Relaxed structures from a DFT study of interstitial Mg at the Frank partial of interstitial type in Si (Fd-3m)

They can include metastable forms and reference structures, such as a clean host or a free molecule. Learned potentials proposed many of the starting structures, and made any amorphous part.

The defect in the dipole's cell (MgSi624, charge +1, net moment 1 μB), relaxed in r2SCAN:
625
Lattice="20.0514 -20.3168 -0.0005 20.2121 20.3168 -0.0013 0 0 15.3992" pbc="T T T"
Si 25.356 -12.392 0.02
Si 18.639 -9.757 0.018
Si 14.108 -9.157 0.003
Si 20.888 -9.012 0.039
Si 14.129 -6.765 0.042
Si 25.56 6.781 0.042
Si 18.802 9.019 0.038
Si 25.586 9.174 0.003
Si 21.051 9.768 0.017
Si 14.343 12.401 0.02
Si 25.368 -10.048 0.058
Si 27.656 -9.523 0.102
Si 27.646 -7.138 0.114
Si 20.909 -6.661 0.078
Si 29.924 -6.593 0.139
Si 23.188 -5.976 0.097
Si 16.362 -5.895 0.067
Si 23.216 -3.601 0.134
Si 16.376 -3.515 0.118
Si 25.494 -2.883 0.145
Si 11.8 -2.808 0.12
Si 18.652 -2.736 0.128
Si 21.03 2.75 0.128
Si 27.882 2.834 0.121
Si 23.306 3.53 0.118
Si 16.449 3.606 0.14
Si 23.327 5.91 0.067
Si 16.495 5.982 0.1
Si 9.775 6.562 0.132
Si 18.774 6.669 0.078
Si 12.04 7.142 0.12
Si 12.039 9.524 0.103
Si 14.322 10.056 0.059
Si 29.901 -4.192 0.157
Si 18.704 -0.365 0.193
Si 20.978 0.378 0.192
Si 14.164 2.897 0.168
Si 9.757 4.165 0.177
Si 25.492 -0.465 0.271
Si 14.174 0.477 0.28
Si 11.915 -0.292 0.425
Si 27.745 0.315 0.408
Si 8.305 -1.339 1.471
Si 31.393 1.366 1.486
Mg 31.003 -1.985 1.567
Si 6.018 -1.137 1.596
Si 33.796 -1.087 1.644
Si 33.68 1.172 1.604
Si 19.752 -19.145 1.747
Si 35.887 -1.959 1.739
Si 5.956 1.125 1.654
Si 3.847 1.956 1.737
Si 37.818 1.986 1.73
Si 22.098 18.347 1.729
Si 19.952 19.16 1.746
Si 17.557 -15.99 1.835
Si 6.394 -4.772 1.839
Si 8.51 -3.635 1.839
Si 31.181 3.67 1.839
Si 33.303 4.793 1.836
Si 22.139 16.005 1.833
Si 24.117 -16.06 1.868
Si 19.754 -15.202 1.853
Si 26.439 -13.251 1.944
Si 13.07 -13.197 1.867
Si 19.746 -12.871 1.897
Si 15.255 -12.225 1.888
Si 21.982 -12.147 1.919
Si 15.263 -9.867 1.925
Si 10.804 -9.569 1.891
Si 17.493 -9.016 1.946
Si 10.86 -7.193 1.887
Si 33.338 -4.731 1.892
Si 35.636 -4.253 1.862
Si 6.362 4.74 1.897
Si 28.833 7.21 1.888
Si 22.2 9.029 1.945
Si 28.891 9.587 1.891
Si 24.429 9.883 1.924
Si 17.714 12.151 1.917
Si 24.441 12.241 1.885
Si 19.948 12.881 1.895
Si 26.624 13.218 1.865
Si 13.254 13.256 1.945
Si 19.945 15.212 1.85
Si 28.737 -10.44 2.032
Si 21.998 -9.813 1.961
Si 24.274 -9.193 1.986
Si 24.283 -6.832 2.021
Si 17.51 -6.654 1.988
Si 26.565 -6.231 2.047
Si 12.975 -6.024 1.971
Si 19.772 -5.882 2.007
Si 12.967 -3.589 2.035
Si 19.8 -3.519 2.049
Si 19.879 3.53 2.049
Si 26.714 3.608 2.037
Si 19.915 5.893 2.007
Si 26.717 6.043 1.971
Si 13.107 6.209 2.048
Si 22.177 6.667 1.988
Si 15.387 6.828 2.021
Si 8.692 7.497 2.042
Si 15.412 9.191 1.985
Si 17.688 9.816 1.96
Si 10.955 10.435 2.034
Si 31.007 -7.503 2.053
Si 26.503 -3.831 2.079
Si 22.086 -2.788 2.068
Si 15.224 -2.731 2.05
Si 22.116 -0.413 2.125
Si 17.567 0.425 2.125
Si 24.459 2.748 2.051
Si 17.592 2.801 2.068
Si 10.791 3.158 2.136
Si 13.069 3.802 2.083
Si 28.763 -3.227 2.188
Si 15.302 -0.337 2.178
Si 24.381 0.353 2.177
Si 28.744 -0.7 2.428
Si 10.879 0.721 2.424
Si 8.83 -0.068 3.333
Si 30.839 0.134 3.373
Si 5.043 -1.93 3.543
Si 34.667 1.954 3.549
Si 32.602 -1.541 3.609
Si 2.889 -1.16 3.645
Si 36.819 1.177 3.647
Si 7.156 1.596 3.574
Si 20.763 -18.341 3.678
Si 36.863 -1.135 3.664
Si 2.849 1.154 3.661
Si 18.945 18.352 3.676
Si 20.83 -15.998 3.774
Si 23.048 -15.262 3.796
Si 16.463 -15.221 3.767
Si 16.422 -12.899 3.809
Si 23.075 -12.948 3.841
Si 18.637 -12.097 3.826
Si 11.95 -10.225 3.817
Si 9.711 -6.54 3.802
Si 5.191 -4.22 3.754
Si 9.733 -4.151 3.788
Si 32.249 -3.855 3.816
Si 7.444 3.882 3.819
Si 29.958 4.17 3.792
Si 34.503 4.243 3.756
Si 29.984 6.562 3.804
Si 32.112 7.728 3.796
Si 27.744 10.244 3.816
Si 21.059 12.108 3.824
Si 27.794 12.608 3.794
Si 23.273 12.915 3.806
Si 16.622 12.954 3.839
Si 23.235 15.237 3.763
Si 16.651 15.267 3.794
Si 18.868 16.01 3.77
Si 25.355 -12.392 3.871
Si 25.368 -10.049 3.91
Si 18.639 -9.756 3.868
Si 14.108 -9.157 3.854
Si 20.889 -9.011 3.89
Si 14.13 -6.765 3.893
Si 20.91 -6.66 3.93
Si 16.363 -5.894 3.917
Si 23.327 5.909 3.917
Si 16.495 5.982 3.95
Si 18.774 6.669 3.928
Si 25.56 6.781 3.893
Si 18.802 9.019 3.888
Si 25.586 9.174 3.852
Si 21.051 9.768 3.867
Si 14.322 10.055 3.907
Si 14.343 12.4 3.87
Si 27.654 -9.521 3.954
Si 27.648 -7.137 3.975
Si 29.918 -6.568 3.988
Si 23.189 -5.975 3.953
Si 23.216 -3.599 3.995
Si 16.376 -3.515 3.968
Si 25.497 -2.884 4.037
Si 11.8 -2.808 3.969
Si 18.652 -2.736 3.979
Si 18.705 -0.365 4.042
Si 20.979 0.378 4.042
Si 21.03 2.75 3.978
Si 27.887 2.837 3.971
Si 14.164 2.897 4.018
Si 23.306 3.53 3.969
Si 16.449 3.606 3.99
Si 9.757 4.166 4.026
Si 9.775 6.562 3.982
Si 12.04 7.141 3.97
Si 12.039 9.523 3.956
Si 29.926 -4.166 4.052
Si 25.51 -0.462 4.13
Si 14.174 0.477 4.13
Si 11.915 -0.293 4.275
Si 27.768 0.328 4.317
Si 8.307 -1.339 5.321
Si 6.02 -1.137 5.445
Si 33.685 1.168 5.448
Si 31.4 1.375 5.376
Si 5.956 1.125 5.504
Si 19.753 -19.146 5.599
Si 35.871 -1.954 5.585
Si 33.775 -1.09 5.562
Si 3.847 1.956 5.587
Si 37.82 1.986 5.584
Si 22.099 18.346 5.579
Si 19.953 19.16 5.597
Si 24.117 -16.061 5.718
Si 17.558 -15.989 5.686
Si 19.754 -15.2 5.703
Si 13.071 -13.194 5.719
Si 19.748 -12.869 5.747
Si 15.256 -12.223 5.738
Si 10.804 -9.569 5.741
Si 10.86 -7.192 5.737
Si 6.395 -4.773 5.689
Si 35.63 -4.251 5.713
Si 8.51 -3.636 5.689
Si 31.18 3.675 5.702
Si 6.361 4.739 5.747
Si 33.302 4.796 5.691
Si 28.831 7.212 5.738
Si 28.891 9.588 5.74
Si 24.441 12.24 5.735
Si 19.947 12.88 5.745
Si 26.624 13.217 5.715
Si 19.944 15.211 5.7
Si 22.139 16.004 5.682
Si 26.439 -13.252 5.795
Si 21.984 -12.144 5.769
Si 15.264 -9.865 5.776
Si 22.003 -9.809 5.811
Si 24.279 -9.184 5.836
Si 17.493 -9.015 5.797
Si 17.51 -6.653 5.838
Si 12.975 -6.023 5.821
Si 33.332 -4.73 5.75
Si 26.718 6.043 5.821
Si 22.178 6.667 5.838
Si 22.2 9.028 5.795
Si 15.412 9.192 5.835
Si 17.688 9.817 5.81
Si 24.429 9.882 5.774
Si 17.713 12.152 5.768
Si 13.25 13.258 5.79
Si 28.737 -10.44 5.882
Si 31 -7.496 5.899
Si 24.298 -6.821 5.873
Si 26.579 -6.203 5.901
Si 19.772 -5.881 5.858
Si 26.611 -3.797 5.938
Si 12.967 -3.589 5.885
Si 19.8 -3.518 5.901
Si 22.084 -2.788 5.923
Si 15.225 -2.731 5.9
Si 24.46 2.746 5.9
Si 17.593 2.801 5.918
Si 19.88 3.53 5.899
Si 26.716 3.606 5.89
Si 13.069 3.802 5.933
Si 19.916 5.893 5.857
Si 13.107 6.209 5.898
Si 15.387 6.828 5.871
Si 8.692 7.497 5.891
Si 10.953 10.441 5.883
Si 28.887 -3.142 6.002
Si 22.117 -0.413 5.974
Si 15.303 -0.337 6.027
Si 17.568 0.425 5.974
Si 24.382 0.353 6.03
Si 10.791 3.158 5.986
Si 28.811 -0.707 6.296
Si 10.879 0.721 6.274
Si 8.829 -0.069 7.184
Si 30.857 0.082 7.211
Si 5.046 -1.93 7.392
Si 32.521 -1.589 7.431
Si 7.156 1.596 7.424
Si 34.659 1.952 7.401
Si 20.764 -18.341 7.528
Si 2.893 -1.159 7.493
Si 36.857 -1.14 7.513
Si 2.85 1.154 7.512
Si 36.812 1.174 7.495
Si 18.942 18.352 7.524
Si 20.83 -15.998 7.623
Si 23.047 -15.262 7.646
Si 16.463 -15.222 7.616
Si 5.191 -4.22 7.604
Si 9.733 -4.151 7.637
Si 29.947 4.177 7.647
Si 34.503 4.242 7.606
Si 32.11 7.729 7.646
Si 27.795 12.607 7.645
Si 23.235 15.237 7.613
Si 16.651 15.269 7.643
Si 18.867 16.01 7.619
Si 16.422 -12.899 7.659
Si 23.074 -12.948 7.691
Si 25.354 -12.393 7.72
Si 18.637 -12.096 7.676
Si 11.95 -10.225 7.668
Si 18.64 -9.756 7.718
Si 14.108 -9.156 7.704
Si 20.89 -9.01 7.739
Si 14.13 -6.765 7.743
Si 9.711 -6.54 7.652
Si 32.241 -3.875 7.667
Si 7.444 3.881 7.668
Si 29.98 6.563 7.654
Si 25.561 6.781 7.743
Si 18.802 9.019 7.737
Si 25.586 9.173 7.702
Si 21.051 9.768 7.716
Si 27.745 10.242 7.667
Si 21.06 12.108 7.673
Si 14.34 12.402 7.717
Si 23.273 12.915 7.656
Si 16.62 12.956 7.688
Si 25.368 -10.05 7.759
Si 27.652 -9.521 7.803
Si 27.648 -7.14 7.821
Si 20.913 -6.659 7.779
Si 29.911 -6.558 7.835
Si 23.192 -5.972 7.801
Si 16.362 -5.894 7.767
Si 23.232 -3.597 7.841
Si 16.376 -3.515 7.818
Si 11.799 -2.808 7.819
Si 18.652 -2.736 7.83
Si 21.031 2.75 7.828
Si 27.888 2.828 7.824
Si 23.308 3.529 7.819
Si 16.449 3.607 7.839
Si 23.328 5.909 7.767
Si 16.495 5.983 7.799
Si 9.775 6.562 7.831
Si 18.774 6.669 7.778
Si 12.039 7.143 7.819
Si 12.038 9.525 7.804
Si 14.321 10.057 7.756
Si 29.929 -4.162 7.884
Si 25.517 -2.886 7.87
Si 18.706 -0.364 7.892
Si 20.981 0.378 7.892
Si 14.164 2.897 7.867
Si 9.757 4.165 7.876
Si 25.507 -0.467 7.982
Si 14.174 0.477 7.979
Si 11.915 -0.292 8.124
Si 27.761 0.313 8.135
Si 8.306 -1.34 9.171
Si 31.388 1.364 9.185
Si 6.019 -1.137 9.296
Si 33.75 -1.11 9.337
Si 33.673 1.152 9.296
Si 19.751 -19.145 9.447
Si 35.855 -1.949 9.433
Si 5.956 1.125 9.354
Si 3.847 1.956 9.438
Si 37.816 1.985 9.431
Si 22.102 18.346 9.426
Si 19.957 19.16 9.441
Si 17.557 -15.99 9.535
Si 6.394 -4.772 9.538
Si 8.51 -3.636 9.539
Si 31.179 3.66 9.543
Si 33.297 4.793 9.539
Si 19.945 15.211 9.548
Si 22.139 16.004 9.531
Si 24.117 -16.061 9.568
Si 19.753 -15.201 9.553
Si 26.439 -13.252 9.644
Si 13.069 -13.197 9.568
Si 19.748 -12.869 9.597
Si 15.254 -12.225 9.588
Si 21.984 -12.144 9.619
Si 15.263 -9.867 9.625
Si 10.804 -9.569 9.592
Si 17.493 -9.015 9.646
Si 10.86 -7.192 9.587
Si 33.336 -4.737 9.587
Si 35.63 -4.248 9.563
Si 6.361 4.74 9.597
Si 28.832 7.21 9.59
Si 22.2 9.029 9.645
Si 28.892 9.587 9.592
Si 24.429 9.882 9.624
Si 17.713 12.152 9.615
Si 24.441 12.241 9.585
Si 19.947 12.88 9.594
Si 26.624 13.218 9.565
Si 13.251 13.256 9.641
Si 28.737 -10.441 9.73
Si 22.003 -9.809 9.661
Si 24.279 -9.184 9.685
Si 30.999 -7.494 9.742
Si 24.299 -6.821 9.721
Si 17.511 -6.654 9.688
Si 26.579 -6.203 9.746
Si 12.975 -6.023 9.671
Si 19.773 -5.882 9.707
Si 12.967 -3.589 9.735
Si 19.803 -3.519 9.749
Si 15.223 -2.731 9.75
Si 19.879 3.531 9.748
Si 26.716 3.606 9.737
Si 19.915 5.894 9.706
Si 26.717 6.04 9.671
Si 13.107 6.209 9.747
Si 22.177 6.667 9.687
Si 15.387 6.829 9.72
Si 8.692 7.497 9.741
Si 15.412 9.193 9.683
Si 17.688 9.817 9.659
Si 10.952 10.443 9.732
Si 26.613 -3.796 9.782
Si 28.889 -3.148 9.84
Si 22.09 -2.788 9.767
Si 22.117 -0.413 9.825
Si 17.567 0.425 9.823
Si 24.461 2.745 9.751
Si 17.592 2.801 9.767
Si 10.791 3.158 9.836
Si 13.069 3.802 9.783
Si 15.302 -0.337 9.877
Si 24.381 0.351 9.878
Si 28.805 -0.711 10.127
Si 10.879 0.721 10.123
Si 8.83 -0.068 11.033
Si 30.855 0.077 11.032
Si 5.043 -1.93 11.243
Si 32.525 -1.591 11.234
Si 34.656 1.952 11.236
Si 2.889 -1.16 11.344
Si 36.871 -1.139 11.346
Si 36.81 1.174 11.345
Si 7.157 1.596 11.274
Si 20.762 -18.341 11.378
Si 2.848 1.153 11.361
Si 18.952 18.352 11.369
Si 20.83 -15.999 11.473
Si 23.047 -15.262 11.495
Si 16.462 -15.222 11.466
Si 16.422 -12.9 11.508
Si 23.074 -12.948 11.54
Si 18.637 -12.097 11.526
Si 11.95 -10.227 11.517
Si 9.711 -6.54 11.502
Si 5.191 -4.22 11.454
Si 9.733 -4.151 11.487
Si 32.24 -3.873 11.499
Si 7.444 3.881 11.518
Si 29.953 4.165 11.492
Si 34.502 4.241 11.452
Si 29.983 6.556 11.506
Si 32.11 7.726 11.496
Si 27.744 10.245 11.516
Si 21.059 12.108 11.523
Si 27.794 12.609 11.495
Si 23.273 12.915 11.506
Si 16.622 12.954 11.537
Si 23.235 15.237 11.462
Si 16.655 15.267 11.485
Si 18.871 16.01 11.469
Si 25.354 -12.393 11.569
Si 25.368 -10.05 11.607
Si 18.64 -9.756 11.568
Si 14.107 -9.157 11.553
Si 20.89 -9.01 11.588
Si 14.129 -6.766 11.592
Si 20.913 -6.659 11.628
Si 23.192 -5.972 11.649
Si 16.362 -5.895 11.616
Si 23.327 5.909 11.616
Si 16.494 5.983 11.649
Si 18.774 6.669 11.628
Si 25.56 6.781 11.591
Si 18.802 9.02 11.587
Si 25.586 9.174 11.552
Si 21.051 9.768 11.566
Si 14.322 10.055 11.607
Si 14.342 12.399 11.564
Si 27.653 -9.522 11.651
Si 27.648 -7.14 11.666
Si 29.912 -6.56 11.68
Si 29.93 -4.163 11.724
Si 23.231 -3.597 11.689
Si 16.375 -3.515 11.667
Si 25.517 -2.885 11.713
Si 11.8 -2.808 11.669
Si 18.651 -2.736 11.676
Si 18.703 -0.365 11.741
Si 20.975 0.379 11.739
Si 21.03 2.75 11.677
Si 27.886 2.824 11.67
Si 14.164 2.897 11.717
Si 23.306 3.53 11.666
Si 16.449 3.607 11.689
Si 9.757 4.165 11.726
Si 9.775 6.562 11.681
Si 12.04 7.142 11.669
Si 12.038 9.524 11.651
Si 25.511 -0.466 11.831
Si 14.174 0.477 11.83
Si 11.915 -0.292 11.974
Si 27.769 0.311 11.975
Si 8.306 -1.339 13.021
Si 31.386 1.346 13.015
Si 6.018 -1.137 13.145
Si 33.808 -1.089 13.09
Si 33.674 1.168 13.142
Si 5.956 1.125 13.203
Si 19.75 -19.146 13.298
Si 35.892 -1.955 13.274
Si 3.847 1.956 13.286
Si 37.815 1.985 13.28
Si 22.098 18.347 13.279
Si 19.953 19.16 13.294
Si 24.117 -16.061 13.417
Si 17.558 -15.99 13.384
Si 19.754 -15.201 13.402
Si 13.069 -13.201 13.417
Si 19.748 -12.869 13.446
Si 15.253 -12.226 13.437
Si 10.804 -9.569 13.441
Si 10.86 -7.192 13.437
Si 6.394 -4.772 13.388
Si 33.347 -4.742 13.402
Si 35.641 -4.25 13.41
Si 8.51 -3.635 13.389
Si 31.178 3.649 13.396
Si 6.361 4.739 13.446
Si 33.296 4.788 13.387
Si 28.83 7.211 13.437
Si 28.89 9.588 13.44
Si 24.441 12.241 13.435
Si 19.948 12.881 13.444
Si 26.624 13.218 13.415
Si 19.946 15.212 13.399
Si 22.14 16.005 13.382
Si 26.44 -13.252 13.493
Si 21.984 -12.144 13.468
Si 15.263 -9.868 13.475
Si 22.003 -9.809 13.51
Si 24.28 -9.184 13.534
Si 17.492 -9.016 13.496
Si 17.509 -6.654 13.537
Si 12.975 -6.023 13.52
Si 26.715 6.041 13.52
Si 22.177 6.667 13.537
Si 22.2 9.029 13.495
Si 15.412 9.192 13.534
Si 17.688 9.816 13.509
Si 24.429 9.883 13.474
Si 17.713 12.151 13.465
Si 13.254 13.25 13.491
Si 28.737 -10.441 13.578
Si 31.003 -7.499 13.582
Si 24.299 -6.821 13.57
Si 26.581 -6.203 13.592
Si 19.771 -5.882 13.555
Si 26.608 -3.797 13.627
Si 12.967 -3.589 13.584
Si 19.799 -3.519 13.597
Si 22.082 -2.788 13.611
Si 15.225 -2.731 13.599
Si 24.457 2.746 13.598
Si 17.592 2.801 13.617
Si 19.879 3.53 13.598
Si 26.714 3.606 13.581
Si 13.069 3.802 13.633
Si 19.915 5.893 13.556
Si 13.107 6.209 13.597
Si 15.387 6.828 13.571
Si 8.692 7.496 13.59
Si 10.954 10.438 13.581
Si 28.886 -3.141 13.676
Si 22.11 -0.413 13.671
Si 15.302 -0.337 13.727
Si 17.567 0.425 13.674
Si 24.371 0.353 13.719
Si 10.791 3.158 13.686
Si 28.818 -0.705 13.98
Si 10.879 0.721 13.974
Si 8.829 -0.068 14.883
Si 30.891 0.066 14.901
Si 32.676 -1.576 15.034
Si 5.043 -1.93 15.092
Si 7.156 1.596 15.123
Si 34.655 1.95 15.092
Si 20.764 -18.341 15.226
Si 2.889 -1.16 15.194
Si 36.861 -1.136 15.207
Si 2.849 1.154 15.211
Si 36.809 1.176 15.195
Si 18.944 18.353 15.224
Si 20.83 -15.998 15.323
Si 23.047 -15.261 15.345
Si 16.464 -15.223 15.314
Si 5.19 -4.22 15.304
Si 9.733 -4.151 15.337
Si 32.262 -3.892 15.334
Si 29.948 4.17 15.337
Si 34.505 4.24 15.3
Si 32.111 7.727 15.344
Si 27.794 12.608 15.344
Si 23.235 15.237 15.313
Si 16.655 15.267 15.34
Si 18.871 16.011 15.319
Si 16.421 -12.9 15.357
Si 23.075 -12.948 15.39
Si 18.636 -12.098 15.375
Si 11.95 -10.226 15.366
Si 9.711 -6.54 15.352
Si 7.444 3.882 15.368
Si 29.981 6.561 15.351
Si 27.744 10.244 15.366
Si 21.059 12.108 15.373
Si 23.273 12.915 15.356
Si 16.623 12.954 15.388
